Relaxed structures from a DFT study of the aqueous cleavage of the Ge-Ge bond of GeHF2-GeH3 (a cluster model of germanium) by HF; 3 further explicit waters

They can include metastable forms and fragments. Learned potentials proposed many of the starting structures.

The reactants' complex (3 F, 2 Ge, 11 H and 3 O atoms, singlet), relaxed in B3LYP-D4 in a continuum of water:
19
pbc="F F F"
F 1.029 2.254 0.78
Ge -0.349 2.479 -0.362
F -1.678 1.89 0.709
Ge -0.088 0.929 -2.236
F -1.452 -2.398 0.172
O -1.253 -0.648 1.808
O 1.271 -2.192 -0.409
O 1.418 -0.398 1.701
H -0.556 3.999 -0.374
H 1.408 0.609 -2.326
H -0.934 -0.302 -1.901
H -0.597 1.661 -3.483
H -1.409 -1.634 0.868
H -0.261 -0.539 1.877
H -1.563 0.207 1.447
H 0.319 -2.39 -0.296
H 1.724 -3.032 -0.235
H 1.476 0.505 1.338
H 1.496 -1.001 0.923

The products' complex (3 F, 2 Ge, 11 H and 3 O atoms, singlet), relaxed in B3LYP-D4 in a continuum of water:
19
pbc="F F F"
F 0.438 1.845 -1.874
Ge -0.151 2.163 -0.1
F 1.471 1.664 0.45
Ge -0.083 -1.427 2.649
F -0.687 2.321 1.674
O 1.387 -0.486 -2.642
O -1.277 0.745 -0.302
O -0.448 -1.446 -1.256
H -0.46 3.615 -0.431
H -0.168 -2.619 3.619
H 0.789 -1.82 1.442
H -1.495 -1.057 2.166
H -0.811 -0.562 -0.839
H -0.08 -1.976 -0.525
H 1.131 0.454 -2.462
H 1.27 -0.619 -3.596
H -1.735 0.57 0.539
H 0.554 -0.224 3.365
H 0.355 -1.141 -1.877

An intermediate (3 F, 2 Ge, 11 H and 3 O atoms, singlet), relaxed in B3LYP-D4 in a continuum of water:
19
pbc="F F F"
F -3.609 -0.997 0.476
Ge -1.768 -1.396 0.478
F 0.24 -1.764 0.728
Ge -1.256 -0.309 -1.639
F -1.576 -0.314 1.933
O 0.146 1.8 1.82
O 2.446 0.893 -1.593
O 1.809 0.13 0.799
H -1.978 -2.847 0.921
H -0.232 -1.155 -2.414
H -2.544 -0.143 -2.462
H -0.652 1.072 -1.328
H -0.57 1.143 1.956
H 1.231 0.868 1.211
H 0.378 2.121 2.706
H 3.046 0.273 -2.039
H 1.648 0.91 -2.147
H 2.056 0.411 -0.149
H 1.185 -0.696 0.744

An intermediate (3 F, 2 Ge, 11 H and 3 O atoms, singlet), relaxed in B3LYP-D4 in a continuum of water:
19
pbc="F F F"
F 1.073 -1.768 -0.561
Ge -0.726 -1.961 -0.426
F -0.57 -3.483 0.591
Ge -1.781 -0.427 1.147
F 1.629 0.597 2.956
O 0.567 2.192 -0.915
O -0.741 -0.039 -1.907
O 2.13 0.493 0.569
H -1.21 -2.605 -1.727
H -3.264 -0.343 0.753
H -1.108 0.944 1.038
H -1.622 -1.022 2.554
H -0.266 0.767 -1.591
H 1.826 -0.36 0.197
H -0.034 2.762 -0.408
H 1.006 2.783 -1.549
H 1.612 1.172 0.073
H -0.34 -0.255 -2.763
H 1.819 0.553 1.97

An intermediate (3 F, 2 Ge, 11 H and 3 O atoms, singlet), relaxed in B3LYP-D4 in a continuum of water:
19
pbc="F F F"
F 2.417 -0.357 0.316
Ge 1.432 -0.886 1.668
F 0.704 0.617 2.201
Ge -2.317 -1.259 0.158
F 2.627 -1.186 2.903
O 0.107 2.619 0.211
O -0.754 0.911 -1.547
O 1.376 -0.341 -2.353
H 0.48 -2.021 1.381
H -3.834 -1.677 -0.064
H -2.408 -1.049 1.732
H -1.72 -2.733 0.216
H 0.079 0.438 -1.898
H -0.554 3.281 0.47
H 0.28 2.1 1.017
H -1.312 0.178 -0.992
H -0.439 1.603 -0.869
H 1.907 0.152 -2.999
H 1.93 -0.391 -1.552
